Relaxed structures: Fm-3m Au(110) on R-3m KDyS2(10-14)

3 cells of Au(110) on 1 of KDyS2(10-14), with [001] along [1-210]; the film is strained by −1.1% and −2.3% in the plane and +2.8% along its normal. The learned potential PET-MAD placed the film on the substrate, for up to three pairs of terminations. DFT then relaxed up to 6 Å on each side of the interface, with the rest of the substrate held and the rest of the film rigid, and the same atoms of each slab alone.

The interface (24 Au, 7 Dy, 7 K and 14 S atoms), relaxed in r2SCAN+rVV10:
52
Lattice="4.0184 0 0 0 8.6279 0 0 0 44.8" pbc="T T F"
K 0.005 5.969 7.129
S 2.012 8.453 7.123
Dy 0 1.564 7.507
S 2.011 3.482 7.475
S 0.001 1.685 10.153
Dy 2.009 3.602 10.224
K 2.011 7.853 10.226
S 0 5.452 10.403
S 2.009 3.582 13.001
K 0 1.142 13.182
Dy 0 5.456 13.182
S 2.009 7.329 13.363
S 0 5.454 15.935
K 2.009 3.013 16.116
Dy 2.009 7.327 16.116
S 0 0.573 16.297
S 2.009 7.325 18.869
Dy 0 0.571 19.05
K 0 4.885 19.05
S 2.009 2.444 19.231
S 0.002 0.556 21.8
K 2.013 6.741 21.925
Dy 2.011 2.431 21.974
S 0.002 4.288 22.198
S 2.012 2.427 24.709
S 2.012 6.142 24.875
K 0.006 -0.001 25.001
Dy 0.003 4.312 24.958
Au 2.028 2.707 27.221
Au 2.028 5.67 27.273
Au 2.025 8.505 27.58
Au 0.017 4.178 28.617
Au 0.017 1.346 28.76
Au 0.017 7.044 28.804
Au 2.026 2.756 30.18
Au 2.026 5.589 30.176
Au 2.026 8.495 30.386
Au 0.018 4.173 31.736
Au 0.018 1.337 31.765
Au 0.018 7.012 31.777
Au 2.028 2.735 33.265
Au 2.028 5.611 33.265
Au 2.028 8.486 33.265
Au 0.018 1.298 34.738
Au 0.018 4.174 34.738
Au 0.018 7.05 34.738
Au 2.028 2.733 36.325
Au 2.028 5.609 36.325
Au 2.028 8.485 36.325
Au 0.022 1.295 37.668
Au 0.022 4.171 37.668
Au 0.022 7.047 37.668

The slab of R-3m KDyS2(10-14) alone (7 Dy, 7 K and 14 S atoms), relaxed in r2SCAN+rVV10:
28
Lattice="4.0184 0 0 0 8.6279 0 0 0 32" pbc="T T F"
K 0.005 5.969 7.012
S 2.012 8.453 7.006
Dy 0 1.564 7.39
S 2.011 3.482 7.358
S 0.001 1.685 10.036
Dy 2.009 3.602 10.107
K 2.011 7.853 10.108
S 0 5.452 10.286
S 2.009 3.582 12.884
K 0 1.142 13.065
Dy 0 5.456 13.065
S 2.009 7.329 13.246
S 0 5.454 15.818
K 2.009 3.013 15.999
Dy 2.009 7.327 15.999
S 0 0.573 16.18
S 2.009 7.325 18.752
Dy 0 0.571 18.933
K 0 4.885 18.933
S 2.009 2.444 19.114
S 0.001 0.575 21.709
Dy 2.01 2.417 21.881
K 2.011 6.799 21.878
S 0.001 4.33 21.962
S 2.01 2.54 24.628
Dy 0.001 4.448 24.584
K 0.003 0.056 24.988
S 2.01 6.186 24.975

The strained slab of Fm-3m Au(110) alone (24 Au atoms), relaxed in r2SCAN+rVV10:
24
Lattice="4.0184 0 0 0 8.6279 0 0 0 24" pbc="T T F"
Au 2.03 2.734 6.918
Au 2.03 5.61 6.918
Au 2.03 8.486 6.918
Au 0.021 1.296 8.236
Au 0.021 4.172 8.236
Au 0.021 7.048 8.236
Au 2.03 2.734 9.787
Au 2.03 5.61 9.787
Au 2.03 8.486 9.787
Au 0.02 1.296 11.246
Au 0.02 4.172 11.246
Au 0.02 7.048 11.246
Au 2.029 2.734 12.759
Au 2.029 5.61 12.759
Au 2.029 8.486 12.759
Au 0.019 1.297 14.233
Au 0.019 4.173 14.233
Au 0.019 7.049 14.233
Au 2.03 2.732 15.82
Au 2.03 5.609 15.82
Au 2.03 8.484 15.82
Au 0.023 1.294 17.163
Au 0.023 4.17 17.163
Au 0.023 7.046 17.163
